Relaxed structures from a DFT study of tBuNHNH2 adsorbed on α-cristobalite SiO2(101) with 4.9 single silanols per nm²

They can include metastable forms and reference structures, such as a clean host or a free molecule. Learned potentials proposed many of the starting structures, and made any amorphous part.

A slab (C4H28N2O64Si32), relaxed in r2SCAN+rVV10 with the first 40 atoms held:
130
Lattice="12.8567 0 0 -2.0524 12.6918 0 0 0 29" pbc="T T F"
H 7.08 2.814 5
H 3.353 5.987 5
H -0.375 9.16 5
H 8.755 12.333 5
H 1.73 0.184 5.474
H 10.859 3.357 5.474
H 7.132 6.53 5.474
H 3.405 9.703 5.474
O 5.86 1.102 6.332
O 2.133 4.275 6.332
O 11.262 7.448 6.332
O 7.535 10.621 6.332
Si 6.589 2.542 6.355
Si 2.862 5.715 6.355
Si -0.866 8.888 6.355
Si 8.264 12.061 6.355
Si 2.254 0.294 6.843
O 9.267 0.518 6.773
Si 11.383 3.467 6.843
O 5.539 3.691 6.773
Si 7.656 6.64 6.843
O 1.812 6.864 6.773
Si 3.929 9.813 6.843
O 10.941 10.037 6.773
O 0 2.816 6.898
O 9.129 5.989 6.898
O 5.402 9.162 6.898
O 1.675 12.335 6.898
Si 5.232 0.017 7.345
O 2.383 1.84 7.29
Si 1.505 3.19 7.345
O 11.512 5.013 7.29
Si 10.634 6.363 7.345
O 7.785 8.186 7.29
Si 6.907 9.536 7.345
O 4.058 11.358 7.29
O 7.806 2.577 7.414
O 4.078 5.75 7.414
O 0.351 8.923 7.414
O 9.48 12.096 7.414
Si 9.109 1.722 7.846
Si 10.774 11.238 7.85
O 10.408 2.68 7.861
Si 5.377 4.89 7.854
O 6.679 5.847 7.864
Si 1.649 8.066 7.851
O 2.954 9.016 7.867
O -0.774 12.186 7.865
O 5.282 0.622 8.841
O 1.544 3.827 8.826
O 10.676 7.01 8.82
O 6.895 10.161 8.836
O 8.945 1.149 9.342
O 10.52 10.67 9.339
O 5.185 4.311 9.351
O 1.439 7.498 9.351
O 0.132 2.114 10.223
O 9.188 5.344 10.191
O 1.758 11.652 10.246
Si 4.628 0.36 10.291
Si 0.893 3.543 10.268
Si 9.994 6.746 10.25
O 5.478 8.518 10.314
Si 6.265 9.94 10.305
O 3.606 1.578 10.6
O -0.144 4.733 10.614
O 8.983 7.95 10.596
O 5.269 11.145 10.689
Si 9.425 1.384 10.87
Si 5.665 4.506 10.887
Si 1.909 7.677 10.887
Si 11.054 10.833 10.857
O -0.334 10.184 10.966
O 10.891 0.759 11.127
O 7.147 3.911 11.116
O 3.381 7.062 11.117
O 9.561 2.957 11.229
Si 8.69 4.308 11.34
O 5.762 6.072 11.272
O 2.019 9.229 11.331
O -1.658 12.388 11.276
O 5.752 0.364 11.448
Si 12.445 1.093 11.368
O 2.052 3.56 11.397
O 11.147 6.721 11.386
Si 4.923 7.444 11.392
O 7.455 9.935 11.399
Si 1.174 10.619 11.351
Si 3.373 2.69 11.75
Si -0.39 5.861 11.748
O 8.352 0.659 11.81
O 4.633 3.703 11.841
O 0.873 6.872 11.84
Si 8.762 9.06 11.757
O 10.042 10.046 11.845
Si 5.081 12.286 11.844
O -0.174 1.796 12.824
O 8.906 5.018 12.797
O 1.291 11.324 12.802
O 5.04 8.064 12.899
H 9.806 4.971 13.146
H 0.735 1.752 13.154
O 3.04 1.947 13.163
O -0.721 5.14 13.172
H 8.669 7.382 13.229
H 5.928 8.331 13.17
O 8.44 8.317 13.169
H 3.359 1.04 13.255
H -0.42 4.229 13.274
O 5.082 11.718 13.331
H 1.645 10.722 13.516
H 2.856 9.007 13.553
H 4.5 11.056 13.799
N 2.539 9.504 14.382
H 2.126 8.809 15.003
N 3.722 10.075 14.958
H 3.178 12.683 14.954
H 4.359 9.325 15.227
H 1.657 11.882 15.401
C 2.658 12.143 15.747
H 5.379 11.859 15.913
C 3.45 10.906 16.158
H 4.603 0.117 16.605
C 4.827 11.311 16.677
H 1.684 9.853 16.899
H 5.412 10.433 16.966
C 2.692 10.116 17.227
H 3.227 9.2 17.494
H 4.721 11.944 17.558
H 2.588 10.716 18.133

A slab (C4H28N2O64Si32), relaxed in r2SCAN+rVV10 with the first 40 atoms held:
130
Lattice="12.8567 0 0 -2.0524 12.6918 0 0 0 29" pbc="T T F"
H 7.08 2.814 5
H 3.353 5.987 5
H -0.375 9.16 5
H 8.755 12.333 5
H 1.73 0.184 5.474
H 10.859 3.357 5.474
H 7.132 6.53 5.474
H 3.405 9.703 5.474
O 5.86 1.102 6.332
O 2.133 4.275 6.332
O 11.262 7.448 6.332
O 7.535 10.621 6.332
Si 6.589 2.542 6.355
Si 2.862 5.715 6.355
Si -0.866 8.888 6.355
Si 8.264 12.061 6.355
Si 2.254 0.294 6.843
O 9.267 0.518 6.773
Si 11.383 3.467 6.843
O 5.539 3.691 6.773
Si 7.656 6.64 6.843
O 1.812 6.864 6.773
Si 3.929 9.813 6.843
O 10.941 10.037 6.773
O 0 2.816 6.898
O 9.129 5.989 6.898
O 5.402 9.162 6.898
O 1.675 12.335 6.898
Si 5.232 0.017 7.345
O 2.383 1.84 7.29
Si 1.505 3.19 7.345
O 11.512 5.013 7.29
Si 10.634 6.363 7.345
O 7.785 8.186 7.29
Si 6.907 9.536 7.345
O 4.058 11.358 7.29
O 7.806 2.577 7.414
O 4.078 5.75 7.414
O 0.351 8.923 7.414
O 9.48 12.096 7.414
Si 1.645 8.063 7.85
Si 9.105 1.719 7.858
O 10.408 2.673 7.864
Si 5.377 4.891 7.855
O 6.679 5.848 7.863
O 2.954 9.013 7.866
Si 10.785 11.239 7.851
O -0.774 12.198 7.864
O 5.252 0.695 8.799
O 1.538 3.838 8.82
O 10.689 7.006 8.817
O 6.886 10.127 8.86
O 1.39 7.49 9.335
O 8.926 1.162 9.368
O 5.189 4.316 9.354
O 10.627 10.67 9.356
Si 4.606 0.421 10.242
O 0.077 2.174 10.223
O 9.194 5.355 10.208
Si 10.003 6.757 10.245
O 1.843 11.657 10.221
Si 0.866 3.589 10.258
O 5.486 8.537 10.445
Si 6.286 9.935 10.351
O 8.999 7.983 10.549
O 3.536 1.583 10.587
O -0.156 4.79 10.595
O 5.318 11.171 10.732
Si 9.408 1.389 10.902
Si 5.655 4.518 10.894
Si 1.926 7.661 10.853
Si -1.728 10.894 10.882
O 3.381 6.987 10.968
O 7.139 3.922 11.127
O -0.25 10.309 11.14
O 10.877 0.771 11.152
O 2.089 9.22 11.245
O 5.791 0.513 11.326
O 9.533 2.96 11.266
O 5.755 6.072 11.302
O -1.648 12.46 11.261
Si 12.428 1.143 11.371
O 2.021 3.593 11.392
Si 8.677 4.326 11.357
O 11.145 6.766 11.389
O 7.506 9.945 11.435
Si 1.314 10.629 11.368
Si 4.864 7.419 11.454
Si 3.335 2.712 11.734
Si -0.387 5.907 11.746
Si 8.845 9.073 11.732
O 4.617 3.69 11.825
O 0.881 6.903 11.836
O 10.09 10.096 11.83
Si 5.022 12.35 11.816
O 8.372 0.631 11.887
O -0.19 1.834 12.832
O 8.893 5.05 12.807
O 1.584 11.319 12.82
O 4.781 7.913 12.973
H 0.726 1.81 13.146
H 9.802 5.033 13.141
H 8.646 7.343 13.13
H 2.518 11.352 13.094
O 2.982 1.981 13.15
O -0.74 5.173 13.159
O 8.687 8.308 13.16
O 4.553 11.776 13.24
H 3.345 1.097 13.284
H -0.401 4.279 13.283
H 5.405 8.516 13.45
H 6.831 10.071 13.498
H 5.116 11.445 14.021
N 6.46 9.629 14.335
H 7.244 9.149 14.768
H 3.889 8.895 14.995
N 5.939 10.674 15.167
H 3.213 10.508 15.264
H 6.709 11.204 15.573
C 3.758 9.687 15.731
C 5.093 10.172 16.286
H 5.909 8.16 16.426
H 3.147 9.296 16.546
H 4.435 12.207 16.634
C 5.799 9.051 17.046
C 4.881 11.381 17.192
H 6.789 9.368 17.39
H 5.824 11.723 17.627
H 5.216 8.77 17.924
H 4.21 11.119 18.01

A slab (C4H28N2O64Si32), relaxed in r2SCAN+rVV10 with the first 40 atoms held:
130
Lattice="12.8567 0 0 -2.0524 12.6918 0 0 0 29" pbc="T T F"
H 7.08 2.814 5
H 3.353 5.987 5
H -0.375 9.16 5
H 8.755 12.333 5
H 1.73 0.184 5.474
H 10.859 3.357 5.474
H 7.132 6.53 5.474
H 3.405 9.703 5.474
O 5.86 1.102 6.332
O 2.133 4.275 6.332
O 11.262 7.448 6.332
O 7.535 10.621 6.332
Si 6.589 2.542 6.355
Si 2.862 5.715 6.355
Si -0.866 8.888 6.355
Si 8.264 12.061 6.355
Si 2.254 0.294 6.843
O 9.267 0.518 6.773
Si 11.383 3.467 6.843
O 5.539 3.691 6.773
Si 7.656 6.64 6.843
O 1.812 6.864 6.773
Si 3.929 9.813 6.843
O 10.941 10.037 6.773
O 0 2.816 6.898
O 9.129 5.989 6.898
O 5.402 9.162 6.898
O 1.675 12.335 6.898
Si 5.232 0.017 7.345
O 2.383 1.84 7.29
Si 1.505 3.19 7.345
O 11.512 5.013 7.29
Si 10.634 6.363 7.345
O 7.785 8.186 7.29
Si 6.907 9.536 7.345
O 4.058 11.358 7.29
O 7.806 2.577 7.414
O 4.078 5.75 7.414
O 0.351 8.923 7.414
O 9.48 12.096 7.414
Si 1.645 8.063 7.85
Si 9.105 1.719 7.858
O 10.408 2.673 7.864
Si 5.377 4.891 7.855
O 6.679 5.848 7.863
O 2.954 9.013 7.866
Si 10.785 11.239 7.851
O -0.775 12.199 7.863
O 5.25 0.697 8.797
O 1.537 3.838 8.821
O 10.686 7.006 8.817
O 6.889 10.125 8.86
O 1.388 7.491 9.335
O 8.925 1.162 9.368
O 5.189 4.318 9.354
O 10.629 10.67 9.356
Si 4.601 0.426 10.239
O 0.069 2.179 10.223
O 9.19 5.357 10.211
Si 9.999 6.759 10.245
O 1.836 11.662 10.219
Si 0.862 3.592 10.257
Si 6.282 9.936 10.349
O 5.48 8.539 10.441
O 8.995 7.986 10.549
O 3.532 1.588 10.583
O -0.158 4.796 10.592
O 5.315 11.175 10.718
Si 9.402 1.389 10.903
Si 5.651 4.522 10.896
Si 1.922 7.665 10.853
Si -1.731 10.898 10.883
O 3.376 6.991 10.97
O 7.134 3.925 11.132
O -0.254 10.314 11.148
O 10.872 0.773 11.157
O 2.084 9.225 11.243
O 5.786 0.517 11.322
O 9.526 2.959 11.267
O 5.752 6.076 11.304
O -1.652 12.465 11.258
Si 12.422 1.147 11.372
O 2.015 3.595 11.393
Si 8.673 4.327 11.359
O 11.141 6.769 11.389
O 7.495 9.942 11.442
Si 1.311 10.635 11.368
Si 4.86 7.423 11.453
Si 3.33 2.715 11.733
Si -0.391 5.911 11.745
Si 8.841 9.075 11.733
O 4.611 3.695 11.825
O 0.876 6.909 11.837
O 10.082 10.103 11.828
Si 5.015 12.347 11.808
O 8.365 0.629 11.886
O -0.193 1.837 12.833
O 8.892 5.05 12.81
O 1.588 11.327 12.819
O 4.772 7.923 12.969
H 0.724 1.813 13.144
O 2.979 1.98 13.147
H 9.802 5.035 13.14
H 8.645 7.347 13.133
H 2.525 11.375 13.079
O -0.742 5.174 13.156
O 8.687 8.312 13.161
O 4.538 11.763 13.225
H 3.336 1.093 13.275
H -0.403 4.28 13.279
H 5.409 8.487 13.469
H 6.871 9.988 13.557
H 5.104 11.404 13.998
N 6.473 9.589 14.402
H 7.245 9.142 14.89
H 3.274 10.152 15.046
H 4.08 8.595 15.238
N 5.912 10.674 15.151
H 6.66 11.252 15.535
C 3.821 9.521 15.747
C 5.051 10.24 16.285
H 4.111 12.191 16.295
H 3.156 9.278 16.577
H 6.107 8.396 16.759
C 4.647 11.535 16.983
C 5.827 9.334 17.241
H 5.519 12.072 17.365
H 6.732 9.829 17.607
H 3.995 11.314 17.828
H 5.21 9.085 18.106

A slab (C4H28N2O64Si32), relaxed in r2SCAN+rVV10 with the first 40 atoms held:
130
Lattice="12.8567 0 0 -2.0524 12.6918 0 0 0 29" pbc="T T F"
H 7.08 2.814 5
H 3.353 5.987 5
H -0.375 9.16 5
H 8.755 12.333 5
H 1.73 0.184 5.474
H 10.859 3.357 5.474
H 7.132 6.53 5.474
H 3.405 9.703 5.474
O 5.86 1.102 6.332
O 2.133 4.275 6.332
O 11.262 7.448 6.332
O 7.535 10.621 6.332
Si 6.589 2.542 6.355
Si 2.862 5.715 6.355
Si -0.866 8.888 6.355
Si 8.264 12.061 6.355
Si 2.254 0.294 6.843
O 9.267 0.518 6.773
Si 11.383 3.467 6.843
O 5.539 3.691 6.773
Si 7.656 6.64 6.843
O 1.812 6.864 6.773
Si 3.929 9.813 6.843
O 10.941 10.037 6.773
O 0 2.816 6.898
O 9.129 5.989 6.898
O 5.402 9.162 6.898
O 1.675 12.335 6.898
Si 5.232 0.017 7.345
O 2.383 1.84 7.29
Si 1.505 3.19 7.345
O 11.512 5.013 7.29
Si 10.634 6.363 7.345
O 7.785 8.186 7.29
Si 6.907 9.536 7.345
O 4.058 11.358 7.29
O 7.806 2.577 7.414
O 4.078 5.75 7.414
O 0.351 8.923 7.414
O 9.48 12.096 7.414
Si 9.106 1.716 7.849
O 10.405 2.676 7.864
Si 5.377 4.891 7.852
O 6.68 5.846 7.864
Si 1.653 8.066 7.853
O 2.952 9.024 7.863
Si 10.781 11.239 7.851
O -0.775 12.196 7.862
O 5.248 0.661 8.823
O 1.525 3.84 8.821
O 10.625 6.996 8.832
O 6.921 10.186 8.818
O 8.922 1.11 9.335
O 5.181 4.308 9.346
O 1.484 7.493 9.358
O 10.604 10.669 9.351
O 0.018 2.22 10.23
O 5.449 8.55 10.249
Si 4.564 0.44 10.261
Si 0.833 3.617 10.254
O 9.141 5.42 10.318
Si 9.95 6.824 10.288
Si 6.242 9.964 10.26
O 1.71 11.725 10.251
O 3.557 1.663 10.579
O -0.168 4.843 10.577
O 8.981 8.067 10.612
O 5.224 11.184 10.57
Si 9.38 1.363 10.867
Si 5.644 4.539 10.882
Si 1.945 7.73 10.895
Si 11.055 10.919 10.886
O 7.104 3.911 11.149
O 10.848 0.762 11.16
O 9.5 2.943 11.163
O 5.775 6.108 11.224
O 3.411 7.134 11.193
O -0.339 10.3 11.177
O -1.661 12.495 11.218
O 2.039 9.3 11.25
O 5.717 0.458 11.397
Si 12.393 1.162 11.368
O 1.982 3.625 11.394
Si 8.649 4.297 11.383
O 11.138 6.828 11.395
Si 4.971 7.497 11.392
O 7.386 10 11.394
Si 1.211 10.677 11.389
Si 3.314 2.771 11.736
Si -0.396 5.964 11.72
Si 4.997 12.293 11.73
O 8.313 0.608 11.823
O 4.574 3.779 11.833
O 0.879 6.949 11.835
Si 8.721 9.164 11.795
O 9.982 10.191 11.842
O -0.218 1.839 12.833
O 8.879 4.835 12.902
O 5.253 8.147 12.857
O 1.463 11.347 12.856
O 2.965 2.034 13.147
O -0.741 5.239 13.15
O 4.654 11.563 13.147
H 0.693 1.796 13.155
H 9.805 4.876 13.173
H 6.175 8.132 13.158
O 8.409 8.488 13.21
H 2.378 11.311 13.17
H 3.362 1.172 13.311
H -0.347 4.374 13.313
H 5.102 10.733 13.343
H 9.164 8.06 13.788
H -1.479 9.481 13.766
H -0.235 8.255 14.07
H 10.842 6.783 14.169
C -0.911 8.972 14.545
N 10.193 7.341 14.723
H 8.633 6.14 14.931
H -0.297 9.713 15.059
H 9.542 9.863 15.446
N 9.37 6.49 15.534
C 11.015 8.282 15.536
H 9.904 5.685 15.85
H -0.404 6.757 16.106
C 10.085 9.289 16.199
C -1.027 7.521 16.581
H 9.362 8.778 16.835
H 10.663 9.982 16.812
H -0.366 8.206 17.114
H 11.18 7.043 17.316
